Relaxed point defects in Zn2TaN3 (Cmc21)

Each is one defect in a periodic cell, named by the atoms that it adds and removes. Nearby atoms may have rearranged, and its site needn't be the most stable one. Unless it was free, the lattice is the bulk crystal's, which may come from another functional.

Ta in place of one N atom (N35Ta13Zn24, charge +5, atomic moments summing to 0.7 μB), loosely relaxed in r2SCAN:
72
Lattice="-9.7979 0 0 -4.8989 -8.5999 0 0 0 10.7522" pbc="T T T"
Ta -9.619 -6.684 0.013
Zn -6.514 -6.679 0.051
Ta -4.893 -3.87 0.077
Zn -8.068 -3.741 0.056
Zn -3.199 -0.975 0.056
Zn -6.584 -0.883 0.096
Ta -12.099 -5.859 1.199
N -9.959 -6.501 2.002
N -5.03 -3.706 2.041
N -9.771 -0.782 2.003
N -6.349 -6.702 2.096
N -11.56 -4.175 2.107
N -8.289 -3.821 2.063
N -6.482 -0.968 2.109
N -3.315 -0.984 2.059
Ta -4.753 -7.54 2.656
Zn -8.117 -1.941 2.744
Zn -1.694 -1.896 2.708
Ta -4.907 -1.849 2.718
Zn -7.892 -7.787 2.795
Zn -6.664 -4.795 2.779
Ta -9.778 -4.729 2.8
Zn -11.44 -7.844 2.977
Zn -3.582 -4.598 3.09
N -4.87 -7.676 4.583
N -8.179 -7.658 4.738
N -4.9 -1.963 4.694
N -1.568 -1.953 4.687
N -9.762 -4.863 4.754
N -6.48 -4.747 4.78
N -8.231 -1.912 4.751
N -11.346 -7.665 4.931
N -3.363 -4.725 5.01
Zn -13.021 -6.677 5.34
Ta -9.81 -0.991 5.269
Ta -9.717 -6.739 5.389
Zn -6.579 -6.637 5.396
Zn -3.199 -0.968 5.441
Zn -11.414 -3.771 5.457
Zn -8.104 -3.776 5.465
Ta -4.997 -3.784 5.47
Zn -6.594 -1.025 5.46
N -9.826 -0.94 7.24
N -9.741 -6.662 7.371
N -6.514 -6.697 7.41
N -11.318 -3.83 7.525
N -8.185 -3.825 7.473
N -4.941 -3.751 7.463
N -6.484 -1.028 7.499
N -3.354 -1.004 7.46
Zn -11.423 -7.714 7.598
N -13.156 -6.722 7.556
Zn -3.216 -4.751 7.636
Ta -5.019 -7.706 7.949
Ta -9.717 -4.779 8.025
Zn -8.1 -7.723 8.113
Zn -8.147 -1.939 8.131
Ta -4.9 -1.889 8.146
Zn -1.681 -1.896 8.06
Zn -6.585 -4.824 8.166
Zn -12.995 -6.796 9.602
N -4.949 -7.744 9.936
N -9.689 -4.857 10.017
N -8.144 -7.69 10.145
N -4.891 -2.02 10.143
N -1.541 -1.876 10.129
N -6.425 -4.766 10.2
N -8.209 -1.839 10.158
Zn -11.376 -3.754 10.287
N -3.24 -4.94 10.445
N -11.407 -7.412 10.552
Ta -9.785 -0.952 10.747

Ta in place of one N atom (N35Ta13Zn24, charge -1, atomic moments summing to 0.7 μB), loosely relaxed in r2SCAN:
72
Lattice="-9.7979 0 0 -4.8989 -8.5999 0 0 0 10.7522" pbc="T T T"
Zn -8.001 -3.783 0.039
Ta -4.825 -3.898 0.086
Ta -9.781 -0.996 0.129
Zn -6.59 -0.882 0.094
Zn -3.231 -0.927 0.053
Ta -12.052 -5.793 1.225
N -9.944 -6.506 1.887
N -6.387 -6.732 2.017
N -11.455 -3.93 2.014
N -8.232 -3.88 2.05
N -5.031 -3.667 2.048
N -9.838 -0.997 2.135
N -6.469 -0.999 2.102
N -3.35 -0.969 2.062
Ta -4.662 -7.529 2.353
Zn -6.612 -4.852 2.736
Zn -8.113 -1.979 2.714
Zn -1.73 -1.992 2.706
Zn -7.922 -7.757 2.763
Ta -9.784 -4.74 2.753
Ta -4.907 -1.846 2.763
Zn -11.649 -7.779 2.899
Zn -3.616 -4.791 3.051
N -4.766 -7.694 4.518
N -8.178 -7.63 4.731
N -9.774 -4.856 4.738
N -8.156 -1.928 4.737
N -1.602 -1.92 4.714
N -6.428 -4.748 4.758
N -4.899 -1.954 4.755
N -11.293 -7.664 4.869
N -3.341 -4.696 4.971
Ta -9.771 -0.97 5.151
Zn -6.465 -6.69 5.266
Zn -12.993 -6.679 5.405
Ta -9.735 -6.729 5.406
Zn -8.073 -3.792 5.427
Zn -3.188 -0.94 5.446
Ta -4.935 -3.796 5.489
Zn -11.449 -3.747 5.479
Zn -6.586 -0.951 5.52
N -9.793 -0.932 7.128
N -6.506 -6.666 7.302
N -9.764 -6.62 7.391
N -8.182 -3.796 7.448
N -13.102 -6.666 7.452
N -11.341 -3.808 7.503
N -4.894 -3.737 7.475
N -6.468 -0.964 7.545
N -3.343 -0.976 7.468
Ta -4.942 -7.656 7.804
Ta -9.742 -4.729 8.017
Zn -8.061 -7.676 8.08
Zn -11.498 -7.63 8.115
Zn -6.568 -4.824 8.119
Zn -8.16 -1.899 8.135
Ta -4.891 -1.876 8.148
Zn -1.638 -1.866 8.082
Zn -3.158 -4.832 8.182
N -5.191 -7.94 9.663
N -9.684 -4.793 9.99
N -8.216 -7.658 10.105
N -6.366 -4.798 10.138
N -4.896 -2.03 10.128
N -1.601 -1.783 10.108
N -11.424 -7.509 10.18
N -8.215 -1.878 10.172
N -3.156 -4.732 10.271
Zn -13.459 -7.279 10.639
Zn -11.303 -3.603 10.606
Ta -9.747 -6.667 10.662
Zn -6.527 -6.733 10.725

Ta in place of one N atom (N35Ta13Zn24, charge -3, atomic moments summing to 0.7 μB), loosely relaxed in r2SCAN:
72
Lattice="-9.7979 0 0 -4.8989 -8.5999 0 0 0 10.7522" pbc="T T T"
Ta -4.92 -3.818 0.021
Zn -11.476 -3.734 0.042
Zn -8.13 -3.736 0.046
Ta -9.834 -6.679 0.053
Zn -6.629 -0.943 0.091
Zn -3.201 -0.941 0.079
N -6.633 -6.693 1.837
N -9.811 -1.108 1.855
N -9.854 -6.616 2.028
N -4.925 -3.762 2.005
N -8.221 -3.855 2.068
N -11.357 -3.819 2.061
N -6.493 -0.973 2.103
N -3.356 -1.001 2.092
Ta -5.031 -7.687 2.233
N -13.22 -6.646 2.48
Zn -8.113 -7.684 2.711
Zn -6.613 -4.888 2.678
Ta -9.796 -4.74 2.683
Zn -3.163 -4.713 2.739
Zn -8.18 -1.926 2.729
Ta -4.925 -1.899 2.708
Zn -1.64 -1.894 2.735
Zn -11.559 -7.671 2.784
Ta -4.727 -6.445 4.476
N -9.771 -4.8 4.649
N -8.335 -7.696 4.711
N -6.393 -4.932 4.733
N -4.9 -2.016 4.674
N -8.203 -1.899 4.749
N -1.566 -1.845 4.737
N -11.163 -7.714 4.779
N -3.27 -4.733 4.824
Ta -9.769 -0.806 5.191
Ta -9.75 -6.653 5.415
Zn -8.057 -3.805 5.378
Zn -11.433 -3.721 5.426
Zn -6.567 -1.002 5.42
Zn -3.215 -0.982 5.393
Ta -4.881 -3.875 5.466
Zn -6.837 -6.982 5.682
Zn -12.6 -7.011 5.861
N -9.785 -0.854 7.21
N -9.792 -6.582 7.416
N -8.231 -3.784 7.414
N -3.335 -0.953 7.442
Ta -4.893 -7.445 7.512
N -11.318 -3.772 7.459
N -4.883 -3.731 7.455
N -6.445 -0.968 7.465
N -6.67 -6.597 7.624
N -12.908 -6.613 7.766
Zn -8.19 -1.847 8.021
Zn -1.593 -1.82 8.028
Ta -9.768 -4.71 8.076
Zn -6.62 -4.725 8.146
Ta -4.878 -1.862 8.101
Zn -8.176 -7.691 8.2
Zn -3.14 -4.711 8.166
Zn -11.366 -7.715 8.25
N -4.967 -7.735 9.697
N -9.796 -4.821 10.061
N -4.898 -1.951 10.083
N -8.222 -1.867 10.062
N -1.601 -1.876 10.073
N -8.324 -7.653 10.191
N -6.482 -4.716 10.164
N -3.336 -4.739 10.223
N -11.394 -7.631 10.272
Zn -13.184 -6.739 10.412
Zn -6.538 -6.719 10.563
Ta -9.814 -0.917 10.621

Ta in place of one Zn atom (N36Ta13Zn23, charge +3), loosely relaxed in r2SCAN:
72
Lattice="-9.7979 0 0 -4.8989 -8.5999 0 0 0 10.7522" pbc="T T T"
Ta -9.832 -1.023 0.005
Zn -6.642 -6.611 0.095
Zn -11.393 -3.773 0.068
Zn -8.1 -3.79 0.068
Zn -6.594 -1.013 0.076
Zn -3.221 -0.928 0.069
N -13.102 -6.699 1.905
N -4.912 -3.762 1.942
N -9.768 -6.616 1.953
N -9.827 -0.877 1.978
N -6.446 -6.733 2.091
N -11.358 -3.851 2.065
N -8.216 -3.833 2.08
N -6.478 -0.96 2.071
N -3.345 -0.973 2.081
Ta -4.897 -7.642 2.685
Ta -9.775 -4.753 2.688
Ta -4.907 -1.893 2.678
Zn -11.397 -7.689 2.753
Zn -8.111 -7.695 2.769
Zn -6.585 -4.802 2.765
Zn -3.207 -4.732 2.76
Zn -1.726 -1.954 2.761
Zn -8.108 -1.946 2.764
N -4.891 -7.713 4.643
N -9.788 -4.853 4.664
N -3.342 -4.768 4.75
N -4.9 -1.988 4.655
N -11.375 -7.621 4.751
N -8.238 -7.62 4.77
N -6.462 -4.759 4.772
N -8.241 -1.895 4.766
N -1.577 -1.906 4.763
Zn -13.017 -6.662 5.395
Ta -9.803 -6.706 5.376
Zn -6.595 -6.653 5.404
Zn -11.473 -3.799 5.411
Zn -8.115 -3.795 5.419
Ta -4.908 -3.84 5.377
Ta -9.813 -0.987 5.356
Zn -6.591 -0.935 5.404
Zn -3.222 -0.932 5.418
N -9.811 -0.89 7.347
N -6.467 -6.702 7.444
N -9.811 -6.62 7.374
N -4.893 -3.75 7.379
N -6.479 -0.978 7.445
N -13.15 -6.698 7.482
N -11.344 -3.833 7.452
N -8.22 -3.839 7.451
N -3.345 -0.964 7.452
Zn -11.464 -7.679 7.975
Ta -4.922 -7.639 8.009
Zn -3.203 -4.764 7.974
Zn -8.115 -7.672 8.078
Ta -9.776 -4.751 8.056
Zn -6.577 -4.796 8.088
Zn -8.122 -1.945 8.085
Ta -4.903 -1.877 8.052
Zn -1.699 -1.933 8.078
N -4.829 -7.693 10.064
N -11.411 -7.604 10.147
N -8.207 -7.624 10.129
N -9.763 -4.862 10.06
N -3.291 -4.833 10.146
N -4.914 -1.967 10.058
N -8.259 -1.895 10.139
N -1.596 -1.902 10.124
N -6.439 -4.748 10.151
Ta -13.024 -6.683 10.71
Ta -9.745 -6.7 10.747
Ta -4.904 -3.814 10.736

Ta in place of one Zn atom (N36Ta13Zn23, charge +2, atomic moments summing to 0.7 μB), loosely relaxed in r2SCAN:
72
Lattice="-9.7979 0 0 -4.8989 -8.5999 0 0 0 10.7522" pbc="T T T"
Ta -13.07 -6.769 0.028
Ta -9.8 -0.945 0.036
Zn -6.624 -6.622 0.06
Zn -11.419 -3.752 0.065
Zn -8.121 -3.771 0.063
Zn -6.603 -1.007 0.085
Zn -3.214 -0.924 0.068
N -4.908 -3.763 1.948
N -13.048 -6.627 1.997
N -9.75 -6.622 1.956
N -9.849 -0.95 2.028
N -6.418 -6.747 2.065
N -11.344 -3.85 2.066
N -8.209 -3.848 2.078
N -6.478 -0.963 2.086
N -3.348 -0.978 2.083
Ta -4.85 -7.66 2.63
Ta -9.772 -4.757 2.689
Zn -6.571 -4.819 2.745
Ta -4.906 -1.897 2.683
Zn -11.393 -7.682 2.757
Zn -8.08 -7.701 2.757
Zn -3.19 -4.724 2.779
Zn -8.118 -1.957 2.757
Zn -1.712 -1.958 2.757
N -4.874 -7.719 4.617
N -9.789 -4.854 4.669
N -4.898 -1.989 4.662
N -11.36 -7.624 4.757
N -8.231 -7.621 4.761
N -6.455 -4.761 4.758
N -3.335 -4.752 4.772
N -8.227 -1.909 4.765
N -1.587 -1.913 4.767
Ta -9.809 -0.993 5.328
Zn -13.017 -6.662 5.378
Ta -9.794 -6.708 5.377
Zn -6.575 -6.661 5.377
Zn -11.472 -3.793 5.438
Zn -8.107 -3.802 5.421
Ta -4.907 -3.84 5.385
Zn -6.59 -0.937 5.407
Zn -3.219 -0.932 5.422
N -9.814 -0.911 7.311
N -13.135 -6.69 7.439
N -6.488 -6.687 7.412
N -9.812 -6.617 7.375
N -4.898 -3.749 7.387
N -6.479 -0.976 7.45
N -11.36 -3.833 7.479
N -8.231 -3.833 7.454
N -3.344 -0.964 7.457
Ta -4.925 -7.631 7.938
Zn -11.474 -7.674 7.988
Zn -3.214 -4.786 8.019
Zn -8.114 -7.668 8.078
Zn -6.587 -4.796 8.09
Ta -9.784 -4.749 8.062
Zn -8.137 -1.932 8.089
Ta -4.904 -1.877 8.06
Zn -1.685 -1.921 8.101
N -4.897 -7.654 9.933
N -8.225 -7.616 10.125
N -9.779 -4.859 10.062
N -6.469 -4.738 10.146
N -4.917 -1.968 10.061
N -8.266 -1.875 10.138
N -1.575 -1.86 10.143
N -11.423 -7.616 10.154
N -3.329 -4.869 10.184
Ta -9.762 -6.698 10.75
Ta -4.919 -3.823 10.738

Zn in place of one Ta atom (N72Ta23Zn49, charge -3), relaxed in r2SCAN:
144
Lattice="9.7979 5.7332 5.3761 -9.7979 5.7332 5.3761 0 -11.4665 5.3761" pbc="T T T"
N -0.002 -0.981 1.946
N -1.645 1.898 2.076
N 1.641 1.898 2.073
Ta -0.002 -4.779 2.69
Zn -1.623 -1.899 2.707
Zn 1.619 -1.899 2.707
Zn -3.138 0.904 2.73
Zn 3.132 0.903 2.732
Zn -0.001 1.023 2.678
N -0.002 -4.868 4.675
N -1.596 -1.91 4.75
N 1.592 -1.911 4.749
N -4.893 3.744 4.659
N 4.891 3.744 4.659
N -0.001 0.835 4.813
N -3.363 0.952 4.777
N 3.359 0.951 4.777
N -1.57 3.84 4.785
N 1.568 3.839 4.785
Zn -1.638 1.889 5.34
Zn 1.635 1.889 5.342
Ta -0.002 -6.731 5.381
Zn -1.686 -3.791 5.411
Zn 1.682 -3.791 5.411
Ta -0.002 -0.992 5.363
Zn -3.205 -0.939 5.408
Zn 3.201 -0.94 5.407
Ta -4.906 1.883 5.37
Ta 4.904 1.883 5.369
Zn -6.593 4.807 5.431
Zn -3.214 4.799 5.42
Ta -0.001 4.753 5.368
Zn 3.211 4.799 5.42
Zn 6.59 4.807 5.43
N -4.902 -3.76 7.349
N 4.899 -3.76 7.349
N -4.862 7.708 7.343
N 4.859 7.709 7.342
N -3.351 -6.696 7.449
N 3.348 -6.697 7.449
N -0.002 -6.61 7.36
N -1.572 -3.85 7.447
N 1.569 -3.851 7.447
N -6.465 -0.982 7.447
N 6.462 -0.983 7.447
N -0.002 -0.925 7.375
N -1.583 1.902 7.443
N 1.579 1.902 7.444
N -4.899 1.964 7.358
N 4.896 1.964 7.357
N -6.449 4.724 7.449
N 6.446 4.724 7.449
N -0.001 4.85 7.36
N -3.336 -0.984 7.452
N 3.333 -0.984 7.451
N -8.232 1.862 7.459
N 8.229 1.862 7.458
N -3.333 4.763 7.451
N 3.33 4.763 7.451
N -1.563 7.627 7.45
N 1.561 7.627 7.45
Ta -0.002 0.971 7.989
Zn -1.688 -7.765 8.107
Zn 1.689 -7.767 8.108
Ta -4.9 -7.637 8.05
Ta 4.897 -7.637 8.05
Zn -6.594 -4.815 8.116
Zn -3.212 -4.818 8.111
Ta -0.002 -4.768 8.058
Zn 3.209 -4.818 8.111
Zn 6.591 -4.815 8.116
Zn -8.116 -1.954 8.112
Zn 8.112 -1.954 8.112
Ta -4.9 -1.901 8.056
Zn -1.678 -1.949 8.099
Zn 1.675 -1.949 8.098
Ta 4.897 -1.901 8.056
Zn -6.587 0.921 8.113
Zn -3.208 0.923 8.093
Zn 3.205 0.923 8.093
Zn 6.585 0.921 8.112
Ta -4.894 3.828 8.061
Zn -1.687 3.787 8.093
Zn 1.685 3.787 8.095
Ta 4.891 3.828 8.061
Zn -3.218 6.662 8.11
Ta -0.001 6.707 8.061
Zn 3.216 6.662 8.11
N -0.001 -4.844 10.045
N -4.899 -1.985 10.036
N 4.896 -1.984 10.036
N -0.002 0.88 9.989
N -4.889 3.737 10.049
N 4.885 3.738 10.049
N -0.001 6.616 10.043
N -6.454 -4.77 10.122
N -3.327 -4.762 10.136
N 3.324 -4.762 10.136
N 6.451 -4.769 10.122
N -8.234 -1.896 10.118
N -1.57 -1.901 10.135
N 1.566 -1.9 10.135
N 8.229 -1.894 10.119
N -6.46 0.957 10.14
N -3.329 0.962 10.133
N 3.325 0.962 10.132
N 6.456 0.958 10.139
N -1.567 3.833 10.132
N 1.563 3.832 10.133
N -3.322 6.695 10.141
N 3.319 6.695 10.141
N -1.577 9.568 10.14
N 1.574 9.567 10.14
Ta -4.903 -3.85 10.744
Ta 4.9 -3.849 10.743
Ta -0.002 -0.97 10.724
Ta -4.896 1.878 10.744
Ta 4.893 1.878 10.744
Ta -0.002 4.754 10.74
Zn -1.685 -3.797 10.802
Zn 1.682 -3.797 10.801
Zn -6.603 -0.944 10.809
Zn -3.218 -0.936 10.802
Zn 3.214 -0.935 10.802
Zn 6.597 -0.942 10.81
Zn -1.673 1.927 10.782
Zn 1.668 1.926 10.782
Zn -3.214 4.801 10.797
Zn 3.209 4.801 10.797
Zn -1.687 7.687 10.815
Zn 1.684 7.687 10.815
Ta -0.002 10.499 10.792
Zn -8.141 -3.814 10.893
Zn 8.135 -3.811 10.896
N -0.001 -0.887 12.704
N -0.002 4.828 12.717
N -3.327 -0.979 12.825
N 3.325 -0.979 12.825
N -1.569 1.886 12.809
N 1.566 1.886 12.809
Ta -0.002 0.968 13.438
Zn -1.678 -1.937 13.505
Zn 1.676 -1.937 13.506
N -0.002 0.895 15.397
